Relaxed structures: amorphous Zr36Hf26La26Mg12 oxide

A learned potential made each cell by melting and quenching, and DFT then relaxed it at 0 K.

A cell of the glass, with its volume free (Hf9La10Mg4O63Zr13), relaxed in r2SCAN+rVV10:
99
Lattice="11.0335 0 0 0 11.0335 0 0 0 11.0335" pbc="T T T"
O 5.45 9.135 0.128
O 8.446 10.464 0.079
O 0.294 6.546 0.365
Zr 1.925 7.996 0.377
O 8.742 7.679 0.454
O 10.839 10.96 0.598
Mg 7.178 0.843 0.709
Mg 1.815 0.262 0.997
O 2.928 9.752 1.095
Zr 10.236 1.805 1.318
O 3.091 3.881 1.256
Mg 7.405 6.559 1.303
O 6.059 2.825 1.407
Zr 9.684 9.238 1.394
O 8.129 4.759 1.499
O 3.347 1.443 1.71
O 0.205 3.541 1.673
O 2.937 7.327 1.978
O 0.438 8.58 2.076
O 6.329 0.057 2.311
O 0.829 1.183 2.427
La 5.045 9.009 2.408
O 8.62 1.431 2.511
O 6.549 7.272 2.832
Zr 1.972 2.82 2.921
Zr 7.533 3.397 2.93
La 4.097 5.543 2.923
La 10.772 5.607 2.914
Hf 4.86 1.296 2.992
O 8.685 9.553 3.093
O 1.853 4.81 3.517
O 9.29 3.812 3.808
O 6.196 4.496 3.813
La 2.036 8.965 3.846
O 4.009 10.755 3.806
O 3.829 2.772 4.021
Hf 7.807 0.132 4.051
O 9.253 6.869 4.12
O 6.517 1.871 4.178
O 4.05 7.621 4.405
Hf 7.52 7.842 4.496
O 6.482 9.579 4.499
O 0.906 2.537 4.709
O 9.615 0.452 5.251
O 4.036 5.061 5.262
O 10.997 5.217 5.447
O 0.897 7.843 5.447
Zr 5.422 3.464 5.508
O 1.819 10.526 5.69
Zr 9.425 3.878 5.793
O 6.499 6.797 5.92
Zr 0.62 1.012 6.02
Hf 10.209 7.07 6.03
O 8.862 8.684 5.999
La 1.991 4.214 6.104
La 4.775 10.487 6.072
O 7.424 3.562 6.243
O 7.193 0.162 6.311
Hf 4.431 6.831 6.292
O 4.898 1.794 6.55
O 8.886 5.61 6.677
O 3.71 8.61 6.841
Hf 8.913 10.506 6.947
O 1.88 2.041 7.145
O 10.309 2.798 7.229
O 5.313 4.406 7.402
Zr 7.114 5.444 7.605
O 2.998 5.941 7.566
La 1.572 8.841 7.647
O 10.934 10.828 7.776
O 10.863 7.228 7.957
La 6.332 1.699 8.3
O 5.482 6.767 8.318
O 5.297 10.334 8.534
O 8.7 1.011 8.589
O 8.793 9.368 8.661
Mg 1.724 1.913 9.001
O 7.676 3.836 8.974
O 8.123 6.549 9.034
Hf 9.538 2.947 9.129
Zr 4.163 5.392 9.174
O 2.821 3.522 9.481
La 6.826 8.436 9.523
O 10.259 4.806 9.56
O 2.702 8.975 9.668
Hf 9.969 10.667 9.733
Zr 9.975 6.94 9.773
O 5.267 3.649 9.922
O 0.038 2.028 10.122
O 10.931 8.868 10.211
Zr 4.142 10.31 10.211
O 2.748 0.906 10.279
O 2.884 6.31 10.412
O 5.451 1.021 10.584
La 1.24 4.571 10.812
Hf 6.978 4.053 10.939
O 8.536 2.443 11.016
Zr 3.99 2.503 11.016
O 6.132 5.862 11.02

A cell of the glass, with its volume free (Hf10La8Mg5O63Zr13), relaxed in r2SCAN+rVV10:
99
Lattice="10.9006 0 0 0 10.9006 0 0 0 10.9006" pbc="T T T"
O 1.139 10.273 0.026
O 6.068 0.185 0.133
O 0.775 2.092 0.118
O 10.356 6.437 0.201
Zr 8.439 6.805 0.348
O 6.54 3.676 0.604
Mg 2.948 10.267 0.7
O 3.235 1.402 0.949
O 7.152 8.344 0.92
O 3.087 4.538 0.997
O 1.821 7.287 1.15
Zr 5.515 1.8 1.251
O 9.513 3.501 1.333
La 8.684 10.276 1.447
La 0.463 4.874 1.582
O 10.539 8.817 1.618
O 4.457 9.307 1.749
O 7.639 1.595 1.835
Zr 1.281 1.335 1.961
O 8.105 6.034 2.157
Mg 6.683 4.558 2.356
O 5.135 5.841 2.532
O 2.042 10.394 2.533
O 10.324 0.932 2.688
O 1.784 3.052 2.783
O 5.144 3.195 2.89
Hf 8.993 2.495 3.038
Zr 3.643 4.66 3.014
La 6.376 7.724 3.049
O 5.145 0.706 3.062
Hf 0.869 8.267 3.078
O 7.835 9.598 3.394
O 1.911 5.543 3.615
Hf 3.788 10.175 3.563
O 10.348 3.997 3.726
O 7.796 3.921 3.882
O 10.447 6.988 3.907
O 2.757 8.339 3.921
Hf 9.072 5.496 4.498
O 0.318 9.525 4.605
Hf 4.864 2.095 4.67
O 7.518 6.833 4.789
O 5.08 9.039 4.764
O 3.323 0.74 4.937
O 8.874 1.339 4.907
O 3.329 3.563 4.878
Zr 1.2 4.009 4.853
O 0.901 1.953 5.169
Zr 10.533 0.323 5.398
O 4.407 5.911 5.438
La 7.221 10.033 5.485
Zr 3.686 7.715 5.608
O 6.168 1.084 5.742
O 5.779 3.707 5.768
Mg 6.459 5.56 5.844
O 10.866 5.262 5.944
O 8.319 4.988 6.362
La 10.572 7.817 6.388
La 7.805 2.676 6.617
O 1.962 7.872 6.638
O 9.391 9.904 6.634
Zr 2.308 1.523 6.722
Zr 4.117 4.331 6.904
O 1.966 3.919 6.955
O 4.171 2.326 7.137
O 0.416 0.738 7.284
O 3.081 10.683 7.417
O 4.411 8.198 7.458
O 7.928 7.884 7.592
O 5.799 5.523 7.776
O 7.466 0.39 7.883
Mg 8.41 6.004 8.039
Zr 0.364 4.701 8.148
O 10.323 6.417 8.304
Hf 2.672 8.95 8.28
O 9.833 3.411 8.446
Mg 5.972 7.458 8.355
La 5.261 0.692 8.596
Hf 8.438 9.675 8.56
O 0.584 9.394 8.688
O 6.843 2.998 8.754
O 2.143 1.79 8.876
O 3.784 4.594 9.143
O 6.504 9.237 9.166
Hf 0.524 0.516 9.367
O 1.949 7.39 9.458
Zr 5.821 4.381 9.694
O 9.463 0.406 9.807
O 7.589 5.673 9.831
O 3.768 9.729 9.887
O 1.393 4.645 9.974
O 4.723 2.509 10.218
O 9.224 8.621 10.217
O 4.875 7.004 10.295
La 8.662 2.625 10.359
Hf 2.705 2.951 10.388
Zr 3.023 6.217 10.618
Hf 0.357 8.277 10.601
Zr 5.465 9.044 10.889

A cell of the glass, with its volume free (Hf9La10Mg4O63Zr13), relaxed in r2SCAN+rVV10:
99
Lattice="11.0997 0 0 0 11.0997 0 0 0 11.0997" pbc="T T T"
Zr 0.567 6.319 0
O 3.089 8.875 0.051
O 9.624 7.066 0.179
O 8.926 3.567 0.505
O 7.829 8.788 0.495
O 5.369 4.248 0.872
La 6.669 10.848 1.011
O 0.791 8.424 1.15
Hf 9.793 8.928 1.17
O 3.643 1.765 1.328
La 1.631 3.326 1.333
O 6.799 2.087 1.495
O 0.313 5.2 1.696
O 4.364 6.867 1.866
Hf 2.995 8.548 1.983
O 9.026 10.786 1.951
O 4.791 9.521 2.153
Zr 4.985 2.921 2.403
La 9.238 2.187 2.459
O 3.294 4.223 2.573
La 6.582 7.733 2.576
O 0.507 1.671 2.72
O 7.485 5.754 2.833
O 9.288 8.27 2.995
La 9.816 5.878 3.186
O 2.538 10.133 3.314
O 2.446 7.335 3.596
O 5.256 1.367 3.719
Hf 3.867 5.816 3.667
O 6.881 9.871 3.674
Zr 4.636 10.611 3.91
O 5.384 4.092 4.009
Zr 8.876 10.171 3.97
O 8.638 3.802 4.129
Hf 1.435 0.756 4.275
O 0 10.162 4.33
O 8.927 1.008 4.411
O 5.499 6.694 4.592
Mg 1.364 8.666 4.573
O 2.019 2.713 4.733
Zr 7.069 5.081 4.79
O 0.094 5.382 4.981
O 3.346 0.458 5.347
O 8.238 6.745 5.3
O 3.221 5.155 5.449
O 4.998 9.587 5.525
Hf 1.414 4.202 5.92
La 4.369 2.539 5.951
O 8.875 9.728 6.003
O 0.522 0.937 6.077
O 1.905 9.639 6.247
La 8.891 2.291 6.329
O 0.134 7.995 6.253
La 6.833 8.475 6.457
Zr 10.82 10.184 6.465
O 5.552 4.513 6.633
O 8.091 4.483 6.599
O 6.539 1.632 6.929
La 9.915 6.081 6.854
O 3.724 7.894 7.034
Hf 3.738 10.212 7
O 10.906 3.585 7.114
Hf 4.158 5.982 7.128
O 2.548 3.338 7.437
O 1.942 5.924 7.519
Zr 1.687 7.981 7.642
O 6.253 6.712 7.84
O 9.752 0.617 7.864
O 3.932 0.92 8.07
O 5.583 9.911 8.091
Zr 6.875 4.77 8.19
La 1.07 1.811 8.303
O 0.202 9.771 8.402
Zr 6.087 0.758 8.644
O 8.331 8.656 8.682
O 2.815 9.459 8.726
O 8.727 5.854 8.878
O 4.237 5.312 9.024
O 7.947 3.236 9.115
Mg 2.28 4.674 9.167
Hf 9.261 10.35 9.201
O 0.945 7.619 9.524
Mg 9.521 4.28 9.848
Mg 4.551 9.145 9.796
O 7.694 0.27 9.898
O 5.513 2.366 9.872
O 0.286 4.733 9.917
Zr 7.722 7.276 10.048
O 2.408 2.961 10.147
O 1.852 0.425 10.235
O 6.733 5.348 10.306
Zr 1.351 9.569 10.296
Zr 3.651 1.403 10.45
O 5.659 7.641 10.541
O 5.019 10.934 10.493
O 10.432 10.199 10.788
Hf 7.006 3.371 10.986
Zr 4.63 5.906 10.993
O 2.57 5.741 11.054

A cell of the glass, with its volume free (Hf10La10Mg4O65Zr13), relaxed in r2SCAN+rVV10:
102
Lattice="11.1514 0 0 0 11.1514 0 0 0 11.1514" pbc="T T T"
O 7.588 10.514 0.05
Hf 7.067 6.527 0.305
O 5.756 8.183 0.648
O 8.889 7.945 0.843
O 3.146 9.13 0.808
O 5.403 5.533 1.009
O 10.613 10.731 1.052
O 0.742 2.07 1.152
La 1.177 4.387 1.388
Zr 4.036 7.305 1.442
La 3.713 0.449 1.459
La 8.463 3.388 1.55
Zr 1.147 8.904 1.709
O 10.108 4.963 1.846
Zr 8.642 10.241 1.802
O 0.715 6.811 2.137
O 7.799 0.96 2.249
O 3.166 5.501 2.336
O 7.649 6.26 2.398
Zr 9.701 6.87 2.426
Hf 0.142 0.937 2.681
O 1.666 10.707 2.752
O 10.552 8.814 2.868
O 4.289 2.19 3.121
O 2.685 8.135 3.101
O 10.025 2.523 3.182
O 4.825 10.505 3.158
O 5.171 7.389 3.328
La 5.097 4.594 3.426
O 7.874 9.272 3.362
O 9.749 11.082 3.465
O 7.35 3.324 3.906
O 1.143 4.45 3.901
Hf 1.971 6.341 3.87
Zr 6.995 7.529 4.096
Zr 8.279 1.322 4.211
Mg 4.151 8.933 4.302
Zr 4.797 0.838 4.526
O 0.908 1.473 4.49
O 9.182 7.328 4.471
Hf 9.785 9.352 4.759
Mg 1.7 10.815 4.757
Hf 10.986 3.294 4.859
O 3.385 5.545 5.109
O 6.591 5.74 5.129
O 6.659 0.671 5.251
O 9.86 4.913 5.318
O 3.458 10.736 5.407
O 1.135 7.194 5.481
Hf 7.973 4.321 5.642
O 8.874 10.964 5.613
O 9.23 2.454 5.686
O 0.229 10.067 5.685
O 4.798 2.51 5.841
O 6.561 8.641 5.807
O 3.909 8.158 6.213
La 2.982 3.678 6.457
O 0.672 2.836 6.719
La 10.251 6.723 6.795
Hf 7.374 10.26 6.794
Hf 2.578 6.89 6.94
O 9.116 8.867 6.924
La 10.516 0.751 7.046
O 6.939 3.542 7.145
Mg 3.933 9.896 7.176
O 1.197 5.287 7.401
O 8.137 5.668 7.419
O 5.477 11.069 7.361
Zr 5.898 1.884 7.53
La 5.947 6.865 7.568
O 7.959 1.001 7.701
O 3.885 5.571 7.82
O 4.068 2.541 8.379
O 2.629 10.665 8.414
O 1.867 7.894 8.491
O 9.634 3.432 8.621
Zr 0.367 3.889 8.611
O 7.4 10.016 8.819
Zr 7.807 4.298 8.997
O 4.571 8.662 8.963
O 10.44 6.636 9.119
O 1.121 1.997 9.216
O 10.044 11.102 9.274
O 6.813 2.428 9.548
O 6.128 5.415 9.478
Hf 3.117 1.19 9.558
Zr 8.101 0.808 9.735
La 9.471 8.601 9.7
O 7.255 7.711 9.764
Mg 1.116 6.702 9.943
Zr 2.646 9.214 9.898
La 4.081 4.635 10.195
O 1.287 4.702 10.219
Hf 5.993 9.407 10.19
O 4.604 11.008 10.381
Zr 0.06 0.926 10.694
O 1.891 11.11 10.829
O 8.204 4.91 10.929
O 3.042 6.71 10.889
O 0.786 8.522 10.867
O 9.342 1.854 11.005
O 3.445 2.444 11.102

A cell of the glass, with its volume free (Hf9La10Mg5O64Zr13), relaxed in r2SCAN+rVV10:
101
Lattice="11.0784 0 0 0 11.0784 0 0 0 11.0784" pbc="T T T"
O 0.008 5.285 0.428
O 7.126 9.654 0.468
Zr 10.564 7.31 0.596
O 4.863 8.402 0.651
La 2.545 9.066 0.657
O 3.213 5.191 0.91
Zr 4.963 4.303 0.971
O 8.685 6.464 0.986
O 7.035 1.224 1.311
Hf 8.803 10.523 1.403
Hf 0.907 0.95 1.548
O 2.877 1.482 1.466
O 10.156 9.073 1.573
Hf 4.944 1.155 1.66
Mg 8.286 2.815 1.719
Mg 1.494 5.384 1.717
O 9.871 1.167 1.938
O 6.861 4.35 1.856
O 1.207 7.354 1.877
Hf 6.049 8.915 2.24
O 1.381 10.214 2.307
O 6.53 7.015 2.643
O 4.731 2.876 2.739
Zr 8.187 5.766 2.743
O 9.333 4.069 3.038
O 7.845 9.836 2.995
O 5.196 10.742 3.002
O 4.238 8.264 3.18
O 0.996 4.448 3.3
O 9.842 6.864 3.491
Zr 0.666 8.582 3.481
O 0.802 1.59 3.578
O 7.951 1.836 3.805
Zr 9.917 2.238 4.04
Mg 6.966 0.08 4.181
La 2.658 3.078 4.226
Zr 5.358 6.905 4.414
O 10.576 9.811 4.534
La 6.206 3.259 4.584
O 4.003 5.407 4.567
Hf 10.88 5.402 4.587
O 6.196 8.856 4.654
O 2.111 9.391 4.69
Hf 4.118 9.747 4.747
O 7.157 5.606 4.812
O 1.111 6.982 4.788
O 3.149 0.589 4.853
Zr 1.032 0.087 5.346
La 8.659 8.676 5.255
O 5.779 1.045 5.495
O 9.843 3.849 5.559
O 10.348 1.25 5.726
O 4.134 7.781 5.78
O 7.958 10.692 5.816
O 1.354 4.729 5.939
Hf 2.687 6.43 5.998
O 4.251 3.092 6.085
O 9.67 6.489 6.15
O 1.859 1.92 6.487
O 7.501 3.088 6.715
Zr 8.305 5.069 6.713
O 4.254 10.202 6.73
Zr 3.86 1.132 6.829
Zr 7.088 0.764 7.099
Mg 9.624 2.515 7.059
O 1.038 10.288 7.135
O 3.331 5.264 7.6
O 2.002 7.53 7.558
Zr 1.715 3.664 7.65
O 6.77 5.711 7.721
O 9.411 9.091 7.694
Mg 2.768 9.408 7.808
La 5.219 3.993 8.08
La 10.882 7.153 8.106
O 8.732 1.247 8.241
O 5.478 1.649 8.199
O 0.008 2.703 8.39
O 9.306 4.931 8.545
O 2.87 0.387 8.631
O 6.755 10.551 8.828
La 0.041 0.346 8.852
O 3.085 3.038 9.021
O 0.957 5.06 9
Zr 8.37 9.273 9.329
O 6.758 7.995 9.419
O 3.675 8.67 9.416
La 2.94 6.335 9.665
O 9.442 7.627 9.94
La 7.253 1.535 10.127
La 7.63 5.912 10.055
Hf 5.414 9.359 10.055
Hf 10.663 3.844 10.16
Zr 3.035 1.439 10.293
O 5.379 5.15 10.269
O 1.026 7.781 10.311
O 9.269 10.783 10.435
O 8.791 3.277 10.833
O 1.462 11.041 10.828
O 4.532 0 11.009
O 0.753 2.407 11.008
O 4.928 2.538 11.071

A cell of the glass, with its volume free (Hf10La8Mg4O62Zr13), relaxed in r2SCAN+rVV10:
97
Lattice="10.8777 0 0 0 10.8777 0 0 0 10.8777" pbc="T T T"
O 2.194 2.303 0.14
O 4.333 7.009 0.056
O 10.606 3.732 0.222
O 8.225 10.576 0.161
O 10.183 8.662 0.282
O 7.637 2.345 0.689
Hf 8.687 4.105 0.719
Mg 5.426 5.621 0.907
Zr 9.965 10.4 1.29
Hf 0.673 2.497 1.406
O 4.33 4.014 1.375
O 6.243 9.412 1.46
Hf 0.112 7.223 1.551
O 5.386 0.924 1.725
O 2.021 6.869 1.802
La 3.85 8.64 1.895
O 1.986 10.117 1.925
Hf 5.965 2.81 1.968
O 7.102 4.662 1.964
O 9.93 5.631 2.04
O 0.046 0.918 2.608
O 9.567 3.07 2.555
O 8.221 7.761 2.617
O 1.437 3.791 2.704
O 5.377 6.52 2.801
O 10.635 8.911 2.848
O 8.599 10.634 2.793
Zr 6.427 10.636 3.124
Zr 7.282 6.148 3.443
O 7.087 1.81 3.5
La 3.409 4.958 3.593
O 5.092 3.26 3.707
Hf 1.183 10.367 3.693
Zr 10.65 4.564 3.772
O 4.8 9.793 3.816
Zr 9.221 1.526 3.982
Hf 8.921 8.956 4.184
O 8.971 5.359 4.584
O 2.212 0.893 4.708
O 0.99 5.899 4.706
O 2.059 8.899 4.821
O 10.806 2.798 4.927
O 7.478 10.155 4.972
O 10.25 10.726 4.954
O 7.465 7.495 5.135
O 6.428 5.043 5.18
Hf 6.337 2.928 5.261
O 8.266 2.378 5.536
O 10.048 7.958 5.5
O 3.233 3.647 5.626
O 3.781 6.264 5.584
La 3.81 10.352 5.826
Hf 1.633 2.467 5.966
Zr 1.198 7.521 6.046
O 5.365 1.33 6.081
Zr 5.65 6.747 6.168
Zr 8.929 6.373 6.384
O 5.283 8.638 6.78
Mg 10.773 0.006 6.933
O 1.273 4.076 7.207
Zr 3.155 4.977 7.275
O 1.412 1.17 7.438
Mg 8.608 2.734 7.356
O 8.909 4.658 7.417
O 0.804 9.213 7.41
O 6.574 3.23 7.458
La 7.398 9.727 7.458
O 10.596 6.69 7.629
O 7.343 6.757 7.647
O 2.332 6.908 7.627
O 5.068 5.762 7.88
O 9.313 0.932 7.963
Hf 5.212 1.73 8.102
O 4.103 10.854 8.124
O 3.833 3.163 8.222
Zr 7.009 4.921 8.691
O 9.077 8.842 8.761
La 4.15 8.242 8.948
O 6.858 0.801 8.998
La 0.008 4.677 8.962
Zr 0.107 8.175 9.04
O 8.617 3.29 9.45
O 6.297 9.118 9.498
O 2.558 4.972 9.57
La 2.299 0.268 9.746
Hf 8.715 1.306 9.867
O 1.92 8.704 9.899
O 4.68 1.655 10.145
O 5.722 4.387 10.15
Zr 3.748 3.524 10.317
O 8.096 5.712 10.38
O 0.374 6.536 10.448
Mg 2.369 6.557 10.715
O 10.58 0.942 10.813
La 7.807 8.094 10.831
O 4.068 9.937 10.757
Zr 5.825 10.823 10.771
